Relaxed structures from a DFT study of XeF2 adsorbed on bare Mo(110)

They can include metastable forms and reference structures, such as a clean host or a free molecule. Learned potentials proposed many of the starting structures, and made any amorphous part.

A slab (F2Mo64Xe), relaxed in r2SCAN+rVV10 with the first 32 atoms held:
67
Lattice="10.8912 0 0 -3.6304 10.2683 0 0 0 28" pbc="T T F"
Mo 0.908 1.284 5
Mo 3.63 1.284 5
Mo 6.353 1.284 5
Mo 9.076 1.284 5
Mo 0 3.851 5
Mo 2.723 3.851 5
Mo 5.446 3.851 5
Mo 8.168 3.851 5
Mo -0.908 6.418 5
Mo 1.815 6.418 5
Mo 4.538 6.418 5
Mo 7.261 6.418 5
Mo -1.815 8.985 5
Mo 0.908 8.985 5
Mo 3.63 8.985 5
Mo 6.353 8.985 5
Mo 0 0 7.223
Mo 2.723 0 7.223
Mo 5.446 0 7.223
Mo 8.168 0 7.223
Mo -0.908 2.567 7.223
Mo 1.815 2.567 7.223
Mo 4.538 2.567 7.223
Mo 7.261 2.567 7.223
Mo -1.815 5.134 7.223
Mo 0.908 5.134 7.223
Mo 3.63 5.134 7.223
Mo 6.353 5.134 7.223
Mo -2.723 7.701 7.223
Mo 0 7.701 7.223
Mo 2.723 7.701 7.223
Mo 5.446 7.701 7.223
Mo 6.349 1.284 9.449
Mo 9.078 1.283 9.444
Mo 0.004 3.852 9.435
Mo 1.811 6.418 9.433
Mo 3.631 8.98 9.446
Mo 0.909 1.282 9.461
Mo 3.636 1.275 9.456
Mo 5.438 3.846 9.467
Mo 2.733 3.852 9.469
Mo 8.174 3.858 9.458
Mo -0.919 6.417 9.464
Mo 4.536 6.412 9.469
Mo 7.266 6.419 9.474
Mo -1.817 8.995 9.45
Mo 0.902 8.985 9.454
Mo 6.355 8.983 9.457
Mo 2.725 0.004 11.595
Mo 5.425 0.041 11.588
Mo 8.167 0.009 11.579
Mo 4.578 2.541 11.626
Mo 7.321 2.509 11.575
Mo 1.792 2.559 11.566
Mo 9.964 2.591 11.589
Mo -1.77 5.086 11.615
Mo 0.904 5.135 11.578
Mo 6.359 5.102 11.598
Mo 3.577 5.177 11.604
Mo 0.023 7.708 11.563
Mo 2.724 7.679 11.578
Mo 8.144 7.733 11.613
Mo 5.372 7.761 11.622
Mo -3.602 10.234 11.585
F 4.776 4.289 13.117
F 7.94 6.03 13.107
Xe 5.458 7.498 14.798

A slab (F2Mo64Xe), relaxed in r2SCAN+rVV10 with the first 32 atoms held:
67
Lattice="10.8912 0 0 -3.6304 10.2683 0 0 0 28" pbc="T T F"
Mo 0.908 1.284 5
Mo 3.63 1.284 5
Mo 6.353 1.284 5
Mo 9.076 1.284 5
Mo 0 3.851 5
Mo 2.723 3.851 5
Mo 5.446 3.851 5
Mo 8.168 3.851 5
Mo -0.908 6.418 5
Mo 1.815 6.418 5
Mo 4.538 6.418 5
Mo 7.261 6.418 5
Mo -1.815 8.985 5
Mo 0.908 8.985 5
Mo 3.63 8.985 5
Mo 6.353 8.985 5
Mo 0 0 7.223
Mo 2.723 0 7.223
Mo 5.446 0 7.223
Mo 8.168 0 7.223
Mo -0.908 2.567 7.223
Mo 1.815 2.567 7.223
Mo 4.538 2.567 7.223
Mo 7.261 2.567 7.223
Mo -1.815 5.134 7.223
Mo 0.908 5.134 7.223
Mo 3.63 5.134 7.223
Mo 6.353 5.134 7.223
Mo -2.723 7.701 7.223
Mo 0 7.701 7.223
Mo 2.723 7.701 7.223
Mo 5.446 7.701 7.223
Mo 6.356 1.284 9.437
Mo 9.078 1.285 9.445
Mo 0 3.851 9.439
Mo 1.818 6.409 9.445
Mo -1.816 8.994 9.448
Mo 0.903 8.984 9.45
Mo 3.63 8.981 9.436
Mo 0.906 1.283 9.461
Mo 3.631 1.282 9.466
Mo 2.717 3.856 9.459
Mo 5.434 3.855 9.462
Mo 8.165 3.866 9.459
Mo -0.918 6.414 9.467
Mo 4.543 6.407 9.479
Mo 7.264 6.418 9.484
Mo 6.355 8.986 9.456
Mo 8.158 0.026 11.57
Mo 4.531 2.513 11.553
Mo 7.259 2.548 11.573
Mo 1.798 2.572 11.58
Mo 9.958 2.595 11.581
Mo -1.773 5.097 11.614
Mo 0.913 5.134 11.582
Mo -2.735 7.738 11.614
Mo 0.019 7.706 11.569
Mo 2.706 7.69 11.573
Mo 5.386 7.803 11.596
Mo -3.597 10.256 11.58
Mo -0.921 10.258 11.592
Mo 1.818 10.266 11.582
Mo 6.327 5.044 11.668
Mo 3.618 5.184 11.651
F 7.89 6.032 13.085
F 4.928 4.976 13.294
Xe 5.476 7.843 14.793

A slab (F2Mo64Xe), relaxed in r2SCAN+rVV10 with the first 32 atoms held:
67
Lattice="10.8912 0 0 -3.6304 10.2683 0 0 0 28" pbc="T T F"
Mo 0.91 1.28 5
Mo 3.63 1.28 5
Mo 6.35 1.28 5
Mo 9.08 1.28 5
Mo 0 3.85 5
Mo 2.72 3.85 5
Mo 5.45 3.85 5
Mo 8.17 3.85 5
Mo -0.91 6.42 5
Mo 1.82 6.42 5
Mo 4.54 6.42 5
Mo 7.26 6.42 5
Mo -1.82 8.98 5
Mo 0.91 8.98 5
Mo 3.63 8.98 5
Mo 6.35 8.98 5
Mo 0 0 7.22
Mo 2.72 0 7.22
Mo 5.45 0 7.22
Mo 8.17 0 7.22
Mo 1.82 2.57 7.22
Mo 4.54 2.57 7.22
Mo 7.26 2.57 7.22
Mo 9.981 2.57 7.22
Mo 0.91 5.13 7.22
Mo 3.63 5.13 7.22
Mo 6.35 5.13 7.22
Mo 9.071 5.13 7.22
Mo -2.72 7.7 7.22
Mo 0 7.7 7.22
Mo 2.72 7.7 7.22
Mo 5.45 7.7 7.22
Mo 0.905 1.285 9.446
Mo 2.727 3.842 9.443
Mo 8.167 3.846 9.431
Mo 5.444 3.851 9.45
Mo -0.907 6.422 9.442
Mo 0.903 8.986 9.438
Mo 6.366 8.98 9.442
Mo 3.628 1.286 9.452
Mo 6.348 1.276 9.453
Mo 9.08 1.278 9.456
Mo -0.024 3.87 9.469
Mo 1.823 6.417 9.469
Mo 4.541 6.415 9.466
Mo 7.289 6.402 9.458
Mo -1.811 8.983 9.452
Mo 3.637 8.975 9.466
Mo 0.912 5.118 11.541
Mo 2.721 0.015 11.563
Mo 8.182 0.011 11.574
Mo 7.249 2.543 11.571
Mo 9.99 2.545 11.566
Mo 1.818 2.567 11.584
Mo 4.522 2.605 11.585
Mo 3.67 5.098 11.616
Mo 6.43 5.073 11.558
Mo 0.026 7.709 11.611
Mo 5.49 7.683 11.62
Mo 8.137 7.699 11.554
Mo 2.674 7.758 11.593
Mo 1.839 10.26 11.574
Mo 7.258 10.264 11.581
Mo -1.813 5.129 11.821
F 3.921 6.855 13.066
F -1.653 5.078 13.721
Xe 0.109 7.687 14.808

A slab (F2Mo64Xe), relaxed in r2SCAN+rVV10 with the first 32 atoms held:
67
Lattice="10.8912 0 0 -3.6304 10.2683 0 0 0 28" pbc="T T F"
Mo 0.908 1.284 5
Mo 3.63 1.284 5
Mo 6.353 1.284 5
Mo 9.076 1.284 5
Mo 0 3.851 5
Mo 2.723 3.851 5
Mo 5.446 3.851 5
Mo 8.168 3.851 5
Mo -0.908 6.418 5
Mo 1.815 6.418 5
Mo 4.538 6.418 5
Mo 7.261 6.418 5
Mo -1.815 8.985 5
Mo 0.908 8.985 5
Mo 3.63 8.985 5
Mo 6.353 8.985 5
Mo 0 0 7.223
Mo 2.723 0 7.223
Mo 5.446 0 7.223
Mo 8.168 0 7.223
Mo -0.908 2.567 7.223
Mo 1.815 2.567 7.223
Mo 4.538 2.567 7.223
Mo 7.261 2.567 7.223
Mo -1.815 5.134 7.223
Mo 0.908 5.134 7.223
Mo 3.63 5.134 7.223
Mo 6.353 5.134 7.223
Mo -2.723 7.701 7.223
Mo 0 7.701 7.223
Mo 2.723 7.701 7.223
Mo 5.446 7.701 7.223
Mo 3.616 1.285 9.44
Mo 9.074 1.286 9.441
Mo 1.806 6.42 9.447
Mo 7.263 6.423 9.432
Mo 0.904 8.987 9.449
Mo 0.907 1.285 9.46
Mo 6.352 1.295 9.462
Mo -0.003 3.846 9.453
Mo 8.158 3.85 9.464
Mo 2.72 3.854 9.457
Mo 5.444 3.854 9.469
Mo -0.912 6.418 9.452
Mo 4.534 6.426 9.47
Mo -1.818 8.979 9.453
Mo 3.629 8.987 9.467
Mo 6.343 8.983 9.469
Mo 0.016 0.014 11.572
Mo 2.716 0.004 11.592
Mo 5.363 0.029 11.565
Mo 8.113 0.049 11.627
Mo 7.334 2.487 11.62
Mo 1.83 2.568 11.579
Mo 4.501 2.577 11.613
Mo 9.96 2.577 11.587
Mo 0.888 5.138 11.58
Mo -1.802 5.151 11.569
Mo 3.538 5.168 11.607
Mo 6.322 5.183 11.611
Mo 5.526 7.625 11.61
Mo 0.022 7.712 11.584
Mo 8.151 7.713 11.587
Mo 2.681 7.753 11.618
F 6.067 3.428 13.062
F 4.261 8.51 13.076
Xe 3.724 5.237 14.807

A slab (F2Mo64Xe), relaxed in rev-vdW-DF2 with the first 32 atoms held:
67
Lattice="10.9054 0 0 -3.6351 10.2817 0 0 0 28.0364" pbc="T T F"
Mo 0.909 1.286 5.007
Mo 3.635 1.286 5.007
Mo 6.361 1.286 5.007
Mo 9.088 1.286 5.007
Mo 0 3.856 5.007
Mo 2.727 3.856 5.007
Mo 5.453 3.856 5.007
Mo 8.179 3.856 5.007
Mo -0.909 6.426 5.007
Mo 1.817 6.426 5.007
Mo 4.544 6.426 5.007
Mo 7.27 6.426 5.007
Mo -1.817 8.997 5.007
Mo 0.909 8.997 5.007
Mo 3.635 8.997 5.007
Mo 6.361 8.997 5.007
Mo 0 0 7.232
Mo 2.727 0 7.232
Mo 5.453 0 7.232
Mo 8.179 0 7.232
Mo -0.909 2.57 7.232
Mo 1.817 2.57 7.232
Mo 4.544 2.57 7.232
Mo 7.27 2.57 7.232
Mo -1.817 5.141 7.232
Mo 0.909 5.141 7.232
Mo 3.635 5.141 7.232
Mo 6.361 5.141 7.232
Mo -2.727 7.711 7.232
Mo 0 7.711 7.232
Mo 2.727 7.711 7.232
Mo 5.453 7.711 7.232
Mo 7.272 6.432 9.444
Mo 0.907 1.287 9.47
Mo 3.621 1.287 9.452
Mo 6.361 1.297 9.472
Mo 9.085 1.289 9.451
Mo -0.003 3.852 9.463
Mo 2.725 3.858 9.467
Mo 5.452 3.858 9.478
Mo 8.168 3.855 9.475
Mo -0.913 6.426 9.463
Mo 1.809 6.429 9.458
Mo 4.541 6.434 9.481
Mo -1.82 8.992 9.464
Mo 0.906 8.998 9.46
Mo 3.636 8.998 9.477
Mo 6.35 8.994 9.479
Mo 0.011 0.019 11.582
Mo 2.721 0.001 11.606
Mo 5.372 0.028 11.577
Mo 8.123 0.042 11.637
Mo 7.346 2.494 11.634
Mo 1.83 2.571 11.596
Mo 4.506 2.584 11.621
Mo 9.978 2.579 11.602
Mo 0.891 5.14 11.595
Mo -1.807 5.162 11.581
Mo 3.543 5.173 11.616
Mo 6.328 5.187 11.622
Mo 5.534 7.634 11.627
Mo 0.018 7.722 11.599
Mo 8.166 7.723 11.601
Mo 2.684 7.762 11.628
F 6.097 3.421 13.106
F 4.285 8.516 13.12
Xe 3.696 5.253 14.862

A slab (F2Mo64Xe), relaxed in vdW-DF2 with the first 32 atoms held:
67
Lattice="11.1831 0 0 -3.7277 10.5435 0 0 0 28.7504" pbc="T T F"
Mo 0.932 1.318 5.134
Mo 3.727 1.318 5.134
Mo 6.523 1.318 5.134
Mo 9.319 1.318 5.134
Mo 0 3.954 5.134
Mo 2.796 3.954 5.134
Mo 5.592 3.954 5.134
Mo 8.387 3.954 5.134
Mo -0.932 6.59 5.134
Mo 1.864 6.59 5.134
Mo 4.66 6.59 5.134
Mo 7.456 6.59 5.134
Mo -1.864 9.226 5.134
Mo 0.932 9.226 5.134
Mo 3.727 9.226 5.134
Mo 6.523 9.226 5.134
Mo 0 0 7.417
Mo 2.796 0 7.417
Mo 5.592 0 7.417
Mo 8.387 0 7.417
Mo -0.932 2.636 7.417
Mo 1.864 2.636 7.417
Mo 4.66 2.636 7.417
Mo 7.456 2.636 7.417
Mo -1.864 5.272 7.417
Mo 0.932 5.272 7.417
Mo 3.727 5.272 7.417
Mo 6.523 5.272 7.417
Mo -2.796 7.907 7.417
Mo 0 7.907 7.417
Mo 2.796 7.907 7.417
Mo 5.592 7.907 7.417
Mo 0.928 1.318 9.713
Mo 3.712 1.325 9.698
Mo 6.522 1.332 9.72
Mo 9.315 1.32 9.691
Mo -0.001 3.946 9.708
Mo 2.793 3.96 9.709
Mo 5.594 3.953 9.723
Mo 8.376 3.954 9.722
Mo -0.937 6.589 9.709
Mo 1.849 6.597 9.7
Mo 4.657 6.602 9.723
Mo 7.454 6.593 9.686
Mo -1.864 9.217 9.708
Mo 0.928 9.23 9.704
Mo 3.729 9.225 9.725
Mo 6.512 9.225 9.725
Mo 0.014 0.03 11.874
Mo 5.499 0.027 11.872
Mo 8.324 0.064 11.943
Mo 7.562 2.533 11.941
Mo 1.888 2.64 11.897
Mo 10.233 2.644 11.901
Mo 4.594 2.657 11.93
Mo -1.85 5.302 11.873
Mo 0.918 5.267 11.899
Mo 3.628 5.301 11.879
Mo 6.473 5.336 11.933
Mo 5.702 7.804 11.935
Mo 0.028 7.916 11.898
Mo 8.371 7.917 11.9
Mo 2.728 7.95 11.935
Mo -0.941 10.54 11.903
F 6.266 3.497 13.418
F 4.405 8.729 13.427
Xe 4.024 5.464 15.767
